Relaxed point defects in ThZr2N4 (Cmcm)

Each is one defect in a periodic cell, named by the atoms that it adds and removes. Nearby atoms may have rearranged, and its site needn't be the most stable one. Unless it was free, the lattice is the bulk crystal's, which may come from another functional.

One N vacancy (N39Th10Zr20, charge +3), relaxed in r2SCAN:
69
Lattice="-8.2228 -5.3714 0 8.2228 -5.3714 0 0 0 10.7694" pbc="T T T"
N -6.596 -5.353 0.018
N -3.274 -5.381 0.011
N 0.001 -5.353 0.001
N 3.278 -5.382 0.015
N 6.598 -5.352 0.018
Zr -0.002 -9.188 0.498
Zr -1.64 -3.957 0.698
Zr 1.639 -3.957 0.697
Zr -4.977 -3.947 0.743
Zr 4.977 -3.949 0.74
N -1.603 -7.908 1.205
N 1.608 -7.91 1.205
N -3.249 -2.473 1.25
N 0.003 -2.481 1.227
N 3.255 -2.473 1.25
Th -3.28 -6.514 2.683
Th 0.001 -6.524 2.688
Th 3.28 -6.509 2.683
N -4.996 -4.925 2.69
N -1.652 -4.857 2.689
N 1.651 -4.855 2.689
N 4.998 -4.924 2.69
Th -1.686 -1.332 2.686
Th 1.687 -1.331 2.684
N -3.252 -2.473 4.129
N 3.257 -2.472 4.128
N -1.603 -7.902 4.175
N 1.607 -7.903 4.174
N 0.003 -2.48 4.152
Zr -4.974 -3.943 4.636
Zr 4.972 -3.946 4.638
Zr -1.639 -3.956 4.683
Zr 1.638 -3.956 4.684
Zr -0.002 -9.185 4.88
N -6.595 -5.354 5.362
N -3.275 -5.377 5.372
N 0.002 -5.351 5.377
N 3.28 -5.378 5.37
N 6.598 -5.353 5.362
Zr -4.944 -6.823 6.104
Zr -1.704 -6.772 6.122
Zr 1.708 -6.772 6.122
Zr 4.951 -6.826 6.105
Zr 0.004 -1.428 6.093
N -3.305 -8.229 6.568
N 0.002 -8.242 6.634
N 3.305 -8.228 6.567
N -1.646 -2.866 6.595
N 1.648 -2.866 6.595
Th -1.666 -9.593 8.072
Th 1.671 -9.592 8.071
N -4.933 -5.872 8.077
N -1.645 -5.874 8.076
N 1.652 -5.874 8.076
N 4.939 -5.871 8.077
Th -3.29 -4.185 8.071
Th 0.002 -4.183 8.071
Th 3.295 -4.184 8.072
N 0.003 -0.472 8.077
N 0.001 -8.246 9.518
N -3.307 -8.234 9.581
N 3.308 -8.233 9.582
N -1.646 -2.868 9.552
N 1.645 -2.867 9.552
Zr -4.943 -6.826 10.044
Zr -1.701 -6.772 10.027
Zr 1.707 -6.772 10.027
Zr 4.951 -6.828 10.043
Zr 0.004 -1.435 10.055

One Th vacancy (N40Th9Zr20, charge -4), loosely relaxed in r2SCAN:
69
Lattice="-8.2228 -5.3714 0 8.2228 -5.3714 0 0 0 10.7694" pbc="T T T"
N 3.206 -5.403 0.001
Zr -4.898 -3.931 0.748
Zr -1.613 -3.939 0.714
Zr 1.611 -3.94 0.712
Zr 4.898 -3.931 0.747
Zr 0 -9.171 0.858
N -1.733 -7.964 1.156
N 1.736 -7.964 1.155
N -3.299 -2.507 1.188
N 0 -2.482 1.186
N 3.302 -2.508 1.187
N 0 -10.317 2.689
Th -2.96 -6.502 2.691
Th 2.957 -6.494 2.695
N -4.87 -4.961 2.689
N 4.869 -4.962 2.688
N -1.729 -4.648 2.688
N 1.723 -4.645 2.687
Th -1.727 -1.23 2.686
Th 1.73 -1.232 2.683
N -1.732 -7.967 4.224
N 1.732 -7.968 4.225
N -3.296 -2.509 4.193
N 0.002 -2.487 4.194
N 3.3 -2.509 4.192
Zr -0.002 -9.173 4.523
Zr -4.9 -3.934 4.633
Zr 4.896 -3.934 4.634
Zr -1.614 -3.936 4.665
Zr 1.608 -3.941 4.667
N -6.551 -5.41 5.394
N -3.206 -5.405 5.381
N 3.211 -5.406 5.376
N 6.556 -5.408 5.395
N 0.003 -5.315 5.585
Zr -4.946 -6.821 6.093
Zr -1.63 -6.801 6.103
Zr 1.634 -6.801 6.104
Zr 4.948 -6.821 6.095
Zr 0.001 -1.366 6.07
N -3.322 -8.285 6.617
N 0.001 -8.254 6.565
N 3.321 -8.283 6.616
N -1.662 -2.845 6.625
N 1.661 -2.843 6.623
Th -1.659 -9.56 8.071
Th 1.664 -9.563 8.071
N -1.664 -5.914 8.075
N 1.669 -5.915 8.074
N -4.921 -5.842 8.076
N 4.923 -5.84 8.077
Th -3.273 -4.192 8.073
Th 0.004 -4.201 8.069
Th 3.273 -4.19 8.071
N 0.001 -0.459 8.074
N -3.325 -8.288 9.529
N 3.321 -8.285 9.53
N -1.661 -2.845 9.522
N 1.659 -2.842 9.522
N 0.001 -8.258 9.585
Zr -1.632 -6.805 10.042
Zr 1.638 -6.805 10.04
Zr -4.951 -6.819 10.054
Zr 4.956 -6.822 10.053
Zr 0.004 -1.363 10.078
N 0.001 -5.309 10.553
N -6.552 -5.412 10.758
N -3.203 -5.403 10.763
N 6.555 -5.412 10.76

One Zr vacancy (N40Th10Zr19, charge -4), loosely relaxed in r2SCAN:
69
Lattice="-8.2228 -5.3714 0 8.2228 -5.3714 0 0 0 10.7694" pbc="T T T"
N -0.003 -5.412 0.011
Zr -5.093 -3.913 0.715
Zr -1.728 -3.944 0.7
Zr 1.726 -3.94 0.702
Zr 5.091 -3.914 0.715
N -1.855 -7.66 1.245
N 1.854 -7.657 1.245
N -3.289 -2.517 1.206
N 3.28 -2.513 1.206
N 0 -2.436 1.228
Th -0.001 -6.71 2.465
Th -3.312 -6.527 2.69
Th 3.308 -6.525 2.697
N -1.63 -4.91 2.681
N 1.625 -4.908 2.682
N -4.976 -4.831 2.694
N 4.969 -4.828 2.694
Th -1.645 -1.164 2.664
Th 1.641 -1.168 2.675
N -0.002 -10.405 2.875
N -1.64 -7.901 4.171
N 1.64 -7.903 4.173
N -3.288 -2.532 4.187
N 0 -2.539 4.189
N 3.287 -2.532 4.188
Zr -0.005 -9.312 4.639
Zr 1.627 -3.957 4.64
Zr -1.637 -3.95 4.636
Zr -4.943 -3.927 4.671
Zr 4.933 -3.924 4.669
N -3.29 -5.386 5.351
N -0.001 -5.359 5.433
N 3.287 -5.386 5.353
N -6.559 -5.38 5.453
N 6.558 -5.377 5.458
Zr -4.937 -6.819 6.11
Zr -1.621 -6.797 6.109
Zr 1.628 -6.802 6.113
Zr 4.941 -6.818 6.11
Zr 0.002 -1.443 6.111
N -3.281 -8.236 6.603
N -0.004 -8.213 6.596
N 3.275 -8.235 6.604
N -1.645 -2.861 6.596
N 1.638 -2.861 6.596
Th -1.642 -9.576 8.078
Th 1.641 -9.582 8.093
N -4.902 -5.886 8.07
N 4.904 -5.885 8.07
N -1.648 -5.826 8.052
N 1.646 -5.825 8.054
Th -3.288 -4.197 8.126
Th 3.286 -4.198 8.129
Th 0.001 -4.141 8.121
N -0.004 -0.509 8.113
N 0.002 -8.13 9.42
N -3.198 -8.299 9.526
N 3.196 -8.298 9.527
N -1.661 -2.924 9.545
N 1.66 -2.924 9.545
Zr -1.587 -6.854 10.028
Zr 1.581 -6.849 10.029
Zr -4.912 -6.787 10.056
Zr 4.905 -6.792 10.056
Zr -0.003 -1.268 10.185
N -6.436 -5.486 10.702
N 6.432 -5.499 10.728
N -3.306 -5.324 10.717
N 3.31 -5.322 10.716

One Zr vacancy (N40Th10Zr19, charge -3, atomic moments summing to 0.7 μB), relaxed in r2SCAN:
69
Lattice="-8.2228 -5.3714 0 8.2228 -5.3714 0 0 0 10.7694" pbc="T T T"
Zr -5.096 -3.919 0.698
Zr -1.71 -3.918 0.72
Zr 1.707 -3.915 0.723
Zr 5.092 -3.924 0.697
N -1.829 -7.678 1.22
N 1.825 -7.675 1.22
N -3.282 -2.512 1.206
N 3.276 -2.509 1.207
N 0 -2.44 1.224
Th -0.003 -6.723 2.48
Th -3.307 -6.528 2.678
Th 3.303 -6.527 2.679
N -1.63 -4.912 2.682
N 1.624 -4.912 2.683
N -4.968 -4.837 2.685
N 4.96 -4.835 2.686
Th -1.644 -1.154 2.685
Th 1.64 -1.159 2.695
N -0.002 -10.379 2.886
N -1.633 -7.898 4.185
N 1.633 -7.899 4.186
N -3.286 -2.532 4.18
N -0.001 -2.542 4.19
N 3.286 -2.533 4.181
Zr -1.635 -3.959 4.636
Zr 1.623 -3.964 4.639
Zr -0.004 -9.321 4.652
Zr -4.941 -3.921 4.666
Zr 4.931 -3.92 4.667
N -3.283 -5.389 5.363
N -0.001 -5.373 5.437
N 3.28 -5.389 5.364
N -6.558 -5.381 5.452
N 6.557 -5.379 5.455
Zr -4.936 -6.823 6.105
Zr -1.635 -6.793 6.115
Zr 1.64 -6.799 6.119
Zr 4.94 -6.822 6.104
Zr 0.002 -1.46 6.116
N -3.283 -8.242 6.598
N 3.278 -8.241 6.599
N -1.646 -2.866 6.596
N 1.64 -2.867 6.598
N -0.004 -8.233 6.673
Th -1.666 -9.6 8.072
Th 1.666 -9.604 8.08
N -4.895 -5.9 8.063
N 4.897 -5.898 8.062
N -1.652 -5.827 8.068
N 1.65 -5.826 8.069
Th -3.285 -4.197 8.108
Th 3.286 -4.197 8.113
Th -0.001 -4.137 8.142
N -0.002 -0.508 8.107
N 0.001 -8.169 9.371
N -3.215 -8.281 9.53
N 3.214 -8.281 9.53
N -1.662 -2.908 9.548
N 1.66 -2.911 9.548
Zr -4.937 -6.805 10.047
Zr 4.931 -6.805 10.047
Zr -1.665 -6.788 10.051
Zr 1.661 -6.786 10.051
Zr -0.003 -1.253 10.176
N -6.441 -5.465 10.685
N 6.439 -5.475 10.705
N -3.287 -5.339 10.715
N 3.288 -5.339 10.716
N -0.002 -5.405 10.767

One interstitial N atom (N41Th10Zr20, charge +1), loosely relaxed in r2SCAN:
71
Lattice="-8.2228 -5.3714 0 8.2228 -5.3714 0 0 0 10.7694" pbc="T T T"
N 0 -5.381 0
Zr 0.001 -9.277 0.551
Zr -1.643 -3.992 0.686
Zr 1.641 -3.994 0.686
Zr 4.944 -3.952 0.722
Zr -4.945 -3.949 0.723
N -1.718 -7.865 1.165
N 1.727 -7.863 1.164
N -3.261 -2.517 1.223
N 0.005 -2.509 1.217
N 3.269 -2.517 1.223
N -0.001 -10.29 2.689
N 0.007 -9.043 2.691
Th 0.001 -6.566 2.688
Th -3.285 -6.547 2.691
Th 3.284 -6.544 2.685
N -5.011 -4.933 2.689
N -1.652 -4.888 2.69
N 1.652 -4.886 2.69
N 5.013 -4.932 2.69
Th -1.685 -1.352 2.69
Th 1.685 -1.352 2.693
N -1.713 -7.873 4.221
N 1.723 -7.872 4.222
N -3.266 -2.523 4.162
N 0.003 -2.517 4.166
N 3.271 -2.525 4.161
Zr -1.641 -3.99 4.697
Zr 1.638 -3.99 4.698
Zr -4.945 -3.949 4.66
Zr 4.944 -3.946 4.662
Zr -0.002 -9.272 4.831
N -3.281 -5.389 5.394
N 0.001 -5.385 5.383
N 3.285 -5.389 5.389
N -6.581 -5.372 5.459
N 6.584 -5.372 5.457
Zr -4.945 -6.83 6.108
Zr -1.677 -6.824 6.137
Zr 1.685 -6.823 6.137
Zr 4.954 -6.829 6.11
Zr 0.003 -1.465 6.107
N -3.307 -8.255 6.605
N 3.307 -8.254 6.605
N 0.002 -8.233 6.631
N -1.644 -2.895 6.602
N 1.643 -2.894 6.602
Th -1.656 -9.623 8.075
Th 1.661 -9.622 8.08
N -4.923 -5.894 8.075
N -1.653 -5.864 8.077
N 1.659 -5.861 8.077
N 4.929 -5.894 8.076
Th -3.291 -4.2 8.078
Th 0.001 -4.216 8.077
Th 3.298 -4.2 8.075
N 0.004 -0.519 8.075
N -3.309 -8.251 9.549
N -0.001 -8.224 9.527
N 3.31 -8.249 9.547
N -1.64 -2.888 9.55
N 1.642 -2.889 9.55
Zr -4.943 -6.832 10.036
Zr -1.677 -6.822 10.016
Zr 1.684 -6.825 10.016
Zr 4.954 -6.833 10.037
Zr 0.005 -1.466 10.042
N -6.58 -5.364 10.698
N 6.585 -5.362 10.696
N -3.284 -5.384 10.767
N 3.287 -5.385 10.764

One interstitial N atom (N41Th10Zr20, charge +3), loosely relaxed in r2SCAN:
71
Lattice="-8.2228 -5.3714 0 8.2228 -5.3714 0 0 0 10.7694" pbc="T T T"
N -3.266 -5.373 0.023
N 6.638 -5.412 0.036
N -6.579 -5.411 0.088
Zr 1.831 -3.99 0.418
Zr 0.019 -9.354 0.711
Zr -1.7 -4.028 0.713
Zr -4.935 -3.909 0.718
Zr 4.991 -3.913 0.727
N -1.618 -7.876 1.216
N 1.672 -7.856 1.205
N -3.289 -2.502 1.239
N 3.343 -2.548 1.153
N 0.148 -2.851 1.551
N 0.99 -3.361 2.481
N 1.31 -4.633 2.565
N -0.027 -10.211 2.706
Th -0.038 -6.688 2.67
Th 3.279 -6.577 2.699
Th -3.301 -6.527 2.703
Th -6.533 -6.41 2.737
N -1.608 -4.916 2.696
N 4.892 -4.921 2.703
N -4.894 -4.825 2.704
Th -1.664 -1.145 2.761
N -1.656 -7.852 4.146
N 1.645 -7.82 4.151
N 3.283 -2.481 4.195
N -3.342 -2.442 4.151
N -0.134 -2.449 4.282
Zr -0.01 -9.306 4.701
Zr -4.932 -3.897 4.683
Zr -1.658 -3.938 4.686
Zr 4.919 -3.906 4.66
Zr 1.648 -3.787 4.771
N -6.589 -5.328 5.383
N -3.309 -5.347 5.401
N -0.017 -5.343 5.42
N 3.242 -5.318 5.391
N 6.573 -5.343 5.403
Zr -4.909 -6.762 6.129
Zr -1.639 -6.799 6.093
Zr 4.911 -6.799 6.123
Zr 1.627 -6.747 6.07
Zr -0.058 -1.426 6.14
N -3.291 -8.225 6.585
N -0.01 -8.23 6.596
N 3.282 -8.225 6.6
N -1.692 -2.845 6.625
N 1.631 -2.835 6.611
Th 1.664 -9.513 8.022
Th 3.319 -4.205 8.008
Th -1.649 -9.53 8.056
N -1.659 -5.882 8.066
N 4.949 -5.86 8.087
N -4.932 -5.838 8.081
N 1.671 -5.849 8.056
Th -0.01 -4.254 8.094
Th -3.28 -4.185 8.073
N 0.011 -0.477 8.115
N 0.023 -8.253 9.542
N 3.313 -8.258 9.55
N -3.256 -8.249 9.546
N 1.647 -2.844 9.512
N -1.564 -2.843 9.642
Zr 0.028 -1.368 9.926
Zr 1.652 -6.867 9.995
Zr -4.86 -6.794 10.029
Zr -1.588 -6.831 10.018
Zr 4.99 -6.827 10.06
N 0.019 -5.391 10.639
N 3.332 -5.387 10.756

One interstitial N atom (N41Th10Zr20, charge -1), loosely relaxed in r2SCAN:
71
Lattice="-8.2228 -5.3714 0 8.2228 -5.3714 0 0 0 10.7694" pbc="T T T"
N 3.292 -5.377 0.038
Zr -0.008 -9.314 0.727
Zr -1.675 -3.98 0.694
Zr -4.949 -3.9 0.742
Zr 1.631 -3.878 0.737
Zr 4.944 -3.938 0.658
N -1.663 -7.882 1.195
N 1.655 -7.852 1.226
N -3.306 -2.516 1.21
N -0.025 -2.527 1.19
N 3.145 -2.358 1.168
N 0.019 -10.216 2.692
Th -3.332 -6.642 2.693
Th -0.036 -6.555 2.7
Th 3.274 -6.459 2.695
N 5.272 -5.039 2.69
N -4.92 -4.877 2.691
N -1.693 -4.89 2.69
N 1.543 -4.87 2.691
N 4.352 -4.045 2.691
Th -1.584 -1.351 2.69
Th 1.642 -1.132 2.698
N -1.664 -7.887 4.187
N 1.654 -7.858 4.161
N -3.306 -2.525 4.176
N -0.023 -2.531 4.195
N 3.148 -2.365 4.22
Zr -4.953 -3.902 4.645
Zr -0.013 -9.314 4.661
Zr -1.678 -3.98 4.689
Zr 1.629 -3.886 4.655
Zr 4.938 -3.934 4.726
N 3.291 -5.381 5.345
N -3.3 -5.372 5.42
N -0.029 -5.381 5.401
N -6.619 -5.345 5.405
N 6.595 -5.364 5.49
Zr -4.971 -6.78 6.107
Zr -1.654 -6.819 6.121
Zr 1.624 -6.798 6.095
Zr 4.918 -6.818 6.109
Zr -0.038 -1.43 6.117
N -3.317 -8.234 6.606
N -0.003 -8.219 6.599
N 3.277 -8.229 6.599
N -1.669 -2.877 6.609
N 1.624 -2.888 6.615
Th -1.649 -9.603 8.071
Th 1.627 -9.542 8.08
N -1.659 -5.87 8.076
N 1.643 -5.853 8.078
N 4.9 -5.855 8.077
N -4.971 -5.819 8.078
Th -3.307 -4.201 8.075
Th -0.019 -4.197 8.078
Th 3.268 -4.167 8.077
N -0.002 -0.506 8.077
N -3.315 -8.233 9.549
N -1.669 -2.875 9.545
N 1.63 -2.884 9.541
N 0 -8.219 9.554
N 3.278 -8.229 9.556
Zr -4.972 -6.779 10.047
Zr -1.656 -6.817 10.027
Zr 4.913 -6.821 10.041
Zr -0.038 -1.427 10.03
Zr 1.62 -6.792 10.055
N -3.298 -5.37 10.735
N 6.598 -5.361 10.661
N -6.618 -5.338 10.74
N -0.029 -5.378 10.755

One interstitial N atom (N41Th10Zr20, charge +2, atomic moments summing to 0.7 μB), loosely relaxed in r2SCAN:
71
Lattice="-8.2228 -5.3714 0 8.2228 -5.3714 0 0 0 10.7694" pbc="T T T"
N -3.28 -5.388 0.002
N 3.285 -5.388 0.004
Zr -0.002 -9.256 0.48
Zr -4.945 -3.958 0.726
Zr -1.644 -3.989 0.685
Zr 1.641 -3.989 0.685
Zr 4.942 -3.959 0.725
N -1.684 -7.878 1.17
N 1.692 -7.876 1.169
N -3.265 -2.516 1.226
N 0.004 -2.505 1.22
N 3.273 -2.517 1.227
N 0 -10.269 2.684
N 0.007 -9.057 2.691
Th 0.001 -6.565 2.686
Th -3.271 -6.542 2.684
Th 3.269 -6.54 2.684
N -5.008 -4.943 2.689
N -1.648 -4.879 2.69
N 1.648 -4.876 2.69
N 5.011 -4.942 2.689
Th -1.697 -1.383 2.696
Th 1.698 -1.382 2.695
N -1.679 -7.889 4.219
N 1.687 -7.887 4.219
N -3.271 -2.522 4.157
N 0.003 -2.515 4.168
N 3.278 -2.522 4.157
Zr -4.946 -3.955 4.655
Zr -1.644 -3.988 4.701
Zr 1.64 -3.988 4.702
Zr 4.943 -3.956 4.656
Zr -0.002 -9.253 4.902
N -6.588 -5.369 5.443
N -3.28 -5.39 5.389
N 0.002 -5.378 5.386
N 3.285 -5.391 5.388
N 6.592 -5.368 5.444
Zr -4.944 -6.832 6.108
Zr -1.688 -6.812 6.142
Zr 1.694 -6.813 6.142
Zr 4.951 -6.834 6.109
Zr 0.004 -1.468 6.11
N -3.305 -8.25 6.593
N 3.306 -8.25 6.592
N -1.645 -2.891 6.603
N 1.648 -2.891 6.603
N 0.001 -8.228 6.655
Th -1.664 -9.63 8.079
Th 1.67 -9.63 8.075
N -4.92 -5.902 8.076
N -1.651 -5.867 8.079
N 1.659 -5.866 8.079
N 4.927 -5.901 8.076
Th -3.294 -4.202 8.07
Th 0.004 -4.2 8.08
Th 3.298 -4.201 8.074
N 0.003 -0.508 8.077
N 0.002 -8.223 9.5
N -3.308 -8.248 9.56
N 3.309 -8.248 9.559
N -1.645 -2.885 9.551
N 1.645 -2.884 9.552
Zr -4.939 -6.837 10.039
Zr -1.685 -6.813 10.011
Zr 1.693 -6.812 10.01
Zr 4.946 -6.837 10.038
Zr 0.003 -1.47 10.041
N -6.589 -5.353 10.703
N 6.593 -5.353 10.703
N 0.001 -5.374 10.765

One interstitial Th atom (N40Th11Zr20, charge +4), loosely relaxed in r2SCAN:
71
Lattice="-8.2228 -5.3714 0 8.2228 -5.3714 0 0 0 10.7694" pbc="T T T"
Zr 1.343 -3.856 0.444
Zr 5.233 -3.849 0.446
Zr -4.935 -4.051 0.554
Zr 0.095 -9.298 0.708
Zr -1.741 -3.926 0.709
N 1.658 -7.897 1.186
N -1.589 -7.825 1.158
N -3.299 -2.523 1.187
N -0.049 -2.453 1.159
N 3.301 -2.377 1.196
Th 3.287 -4.319 2.411
N 0.047 -10.267 2.668
Th -0.011 -6.584 2.703
Th -3.291 -6.483 2.689
N -1.69 -4.893 2.668
N -4.934 -4.694 2.683
Th -1.636 -1.206 2.702
Th 1.646 -1.116 2.69
Th 3.289 -7.274 2.761
N 1.247 -4.736 2.762
N 5.331 -4.726 2.76
N 3.29 -2.632 4.117
N 1.64 -7.951 4.214
N -1.592 -7.871 4.2
N -3.28 -2.578 4.212
N -0.046 -2.497 4.197
Zr 0.039 -9.308 4.654
Zr -1.682 -3.936 4.654
Zr -4.934 -4.122 4.84
Zr 5.106 -3.925 4.848
Zr 1.473 -3.928 4.851
N 3.29 -5.425 5.323
N -6.564 -5.431 5.363
N -3.3 -5.432 5.358
N -0.016 -5.373 5.475
N 6.596 -5.374 5.474
Zr -1.589 -6.801 6.117
Zr 1.672 -6.835 6.125
Zr 4.909 -6.834 6.123
Zr -0.053 -1.431 6.117
Zr -4.931 -6.885 6.155
N 0.023 -8.262 6.598
N 3.29 -8.276 6.631
N -3.279 -8.231 6.626
N -1.667 -2.889 6.597
N 1.638 -2.861 6.627
Th -1.613 -9.58 8.033
N -4.931 -5.878 8.042
Th -0.029 -4.209 8.028
Th 1.643 -9.57 8.083
N -1.647 -5.865 8.05
N 1.656 -5.863 8.064
N 4.926 -5.862 8.064
Th 3.29 -4.252 8.092
Th -3.284 -4.196 8.081
N 0.007 -0.494 8.05
N -3.259 -8.197 9.481
N 0.052 -8.193 9.542
N 3.291 -8.207 9.528
N -1.697 -2.821 9.542
N 1.615 -2.828 9.482
Zr -4.932 -6.816 9.962
Zr -1.557 -6.769 9.963
Zr 1.682 -6.814 10.021
Zr 4.903 -6.809 10.024
Zr -0.084 -1.398 9.965
N -0.049 -5.309 10.645
N 6.627 -5.31 10.649
N -6.563 -5.352 10.708
N -3.302 -5.349 10.707
N 3.288 -5.294 10.759

One interstitial Zr atom (N40Th10Zr21, charge +4), loosely relaxed in r2SCAN:
71
Lattice="-8.2228 -5.3714 0 8.2228 -5.3714 0 0 0 10.7694" pbc="T T T"
N -6.561 -5.38 0.014
N -3.305 -5.379 0.016
Zr 1.451 -3.95 0.491
Zr 5.127 -3.946 0.495
Zr -4.935 -4.018 0.632
Zr 0.049 -9.282 0.71
Zr -1.694 -3.91 0.708
N -1.619 -7.879 1.179
N 1.647 -7.882 1.202
N -3.288 -2.509 1.204
N -0.019 -2.506 1.182
N 3.293 -2.484 1.183
N -0.025 -10.233 2.691
Th 3.286 -6.938 2.692
Th -0.008 -6.569 2.694
Th -3.246 -6.422 2.686
N -1.621 -4.862 2.691
N 1.633 -4.908 2.697
N 4.947 -4.898 2.697
N -4.936 -4.803 2.691
Zr 3.288 -3.802 2.69
Th -1.643 -1.2 2.692
Th 1.594 -1.056 2.685
N -1.62 -7.877 4.205
N 1.647 -7.883 4.181
N -3.288 -2.51 4.18
N -0.019 -2.505 4.203
N 3.292 -2.487 4.196
Zr 0.054 -9.281 4.678
Zr -1.702 -3.911 4.68
Zr -4.937 -4.02 4.756
Zr 1.443 -3.948 4.884
Zr 5.133 -3.943 4.884
N -6.564 -5.374 5.373
N -3.302 -5.374 5.372
N -0.027 -5.353 5.437
N 6.605 -5.353 5.436
N 3.29 -5.365 5.486
Zr -1.599 -6.794 6.136
Zr 1.683 -6.828 6.134
Zr 4.899 -6.824 6.132
Zr -0.044 -1.421 6.135
Zr -4.934 -6.82 6.174
N -3.282 -8.218 6.624
N 0.014 -8.237 6.604
N 3.29 -8.246 6.615
N -1.658 -2.866 6.604
N 1.636 -2.85 6.623
Th -1.614 -9.578 8.075
Th 1.638 -9.562 8.069
N -4.931 -5.86 8.076
N -1.65 -5.867 8.078
N 1.618 -5.873 8.078
N 4.963 -5.874 8.079
Th 3.29 -4.274 8.079
Th -3.281 -4.188 8.072
Th -0.029 -4.205 8.081
N 0.01 -0.497 8.079
N -3.276 -8.224 9.527
N 3.288 -8.246 9.538
N 1.633 -2.853 9.526
N 0.018 -8.234 9.55
N -1.664 -2.862 9.551
Zr -4.931 -6.816 9.977
Zr -1.596 -6.794 10.016
Zr 1.681 -6.831 10.02
Zr 4.9 -6.829 10.023
Zr -0.045 -1.423 10.019
N -0.027 -5.351 10.72
N 3.289 -5.355 10.682
N 6.604 -5.352 10.718

N in place of one Th atom (N41Th9Zr20, charge +1), loosely relaxed in r2SCAN:
70
Lattice="-8.2228 -5.3714 0 8.2228 -5.3714 0 0 0 10.7694" pbc="T T T"
N -6.554 -5.415 0.006
N 6.556 -5.414 0.006
Zr -1.635 -3.847 0.481
Zr 1.636 -3.846 0.482
Zr -4.905 -3.99 0.719
Zr 4.9 -3.989 0.718
Zr -0.002 -9.144 0.885
N -1.765 -7.96 1.18
N 1.765 -7.959 1.179
N -3.257 -2.563 1.22
N 0.003 -2.557 1.174
N 3.263 -2.561 1.224
N -0.002 -10.3 2.691
Th -3.097 -6.696 2.689
Th 3.102 -6.697 2.685
N 0.006 -5.122 2.693
N -4.795 -5.004 2.691
N -1.163 -5.012 2.689
N 1.175 -4.999 2.691
N 4.797 -5.003 2.691
Th -1.696 -1.192 2.687
Th 1.697 -1.189 2.688
N -1.762 -7.96 4.201
N 1.766 -7.959 4.198
N -3.255 -2.558 4.163
N 0.002 -2.551 4.208
N 3.261 -2.558 4.164
Zr 0.001 -9.141 4.499
Zr -4.906 -3.99 4.663
Zr 4.905 -3.99 4.662
Zr -1.638 -3.846 4.899
Zr 1.635 -3.847 4.9
N -6.553 -5.409 5.378
N -3.229 -5.404 5.388
N 3.231 -5.405 5.388
N 6.559 -5.409 5.379
N 0.002 -5.286 5.608
Zr -4.883 -6.806 6.124
Zr -1.625 -6.816 6.102
Zr 1.63 -6.819 6.099
Zr 4.886 -6.807 6.121
Zr 0.004 -1.278 6.076
N -0.001 -8.244 6.549
N -3.319 -8.281 6.609
N 3.317 -8.281 6.609
N -1.672 -2.859 6.644
N 1.673 -2.859 6.645
Th -1.647 -9.54 8.071
Th 1.655 -9.542 8.071
N -4.934 -5.878 8.08
N -1.677 -5.925 8.077
N 1.682 -5.926 8.073
N 4.939 -5.877 8.078
Th -3.3 -4.213 8.072
Th 0.002 -4.249 8.074
Th 3.302 -4.214 8.074
N 0.003 -0.474 8.077
N -3.317 -8.285 9.539
N 3.316 -8.288 9.54
N -1.674 -2.861 9.505
N 1.674 -2.858 9.507
N 0 -8.247 9.606
Zr -4.883 -6.809 10.029
Zr -1.626 -6.817 10.049
Zr 1.632 -6.82 10.045
Zr 4.885 -6.81 10.028
Zr 0.001 -1.278 10.073
N 0.005 -5.286 10.539
N -3.227 -5.406 10.768
N 3.23 -5.408 10.767

N in place of one Th atom (N41Th9Zr20, charge -1), loosely relaxed in r2SCAN:
70
Lattice="-8.2228 -5.3714 0 8.2228 -5.3714 0 0 0 10.7694" pbc="T T T"
N -6.545 -5.421 0.002
N -3.202 -5.42 0.027
N 3.208 -5.424 0.03
N 6.551 -5.421 0.004
Zr -1.615 -3.875 0.564
Zr 1.613 -3.878 0.562
Zr -4.886 -3.972 0.741
Zr 4.887 -3.974 0.739
Zr -0.001 -9.152 0.883
N -1.763 -7.975 1.167
N 1.764 -7.976 1.164
N -3.251 -2.573 1.206
N 3.257 -2.574 1.205
N 0.004 -2.506 1.162
N 0.004 -5.451 2.526
N -0.001 -10.311 2.693
Th -2.94 -6.58 2.686
Th 2.934 -6.581 2.688
N -4.787 -5.016 2.691
N 4.785 -5.019 2.693
N -1.153 -4.837 2.726
N 1.161 -4.828 2.724
Th -1.72 -1.222 2.694
Th 1.724 -1.217 2.696
N -1.757 -7.971 4.209
N 1.758 -7.972 4.211
N -3.247 -2.567 4.181
N 3.253 -2.566 4.178
N 0.002 -2.458 4.236
Zr -0.002 -9.152 4.507
Zr -4.887 -3.969 4.641
Zr 4.883 -3.967 4.645
Zr -1.612 -3.876 4.812
Zr 1.611 -3.875 4.813
N -6.541 -5.407 5.398
N -3.203 -5.405 5.368
N 3.208 -5.409 5.365
N 6.544 -5.406 5.394
N 0.005 -5.291 5.627
Zr -4.915 -6.815 6.1
Zr -1.626 -6.812 6.108
Zr 1.631 -6.816 6.11
Zr 4.921 -6.814 6.104
Zr 0.001 -1.311 6.072
N -3.33 -8.287 6.61
N 3.331 -8.285 6.608
N -0.001 -8.248 6.555
N -1.657 -2.861 6.638
N 1.659 -2.856 6.639
Th -1.657 -9.557 8.07
Th 1.662 -9.554 8.072
N -4.919 -5.873 8.078
N -1.684 -5.922 8.074
N 1.69 -5.923 8.074
N 4.923 -5.875 8.081
Th -3.284 -4.197 8.075
Th 0.005 -4.233 8.079
Th 3.288 -4.198 8.073
N 0.003 -0.452 8.09
N -3.331 -8.296 9.539
N 3.332 -8.292 9.54
N -1.666 -2.868 9.524
N 1.67 -2.865 9.524
N -0.001 -8.256 9.599
Zr -4.911 -6.815 10.048
Zr -1.626 -6.817 10.034
Zr 1.627 -6.816 10.031
Zr 4.917 -6.817 10.049
Zr 0.003 -1.307 10.083
N 0.002 -5.298 10.505
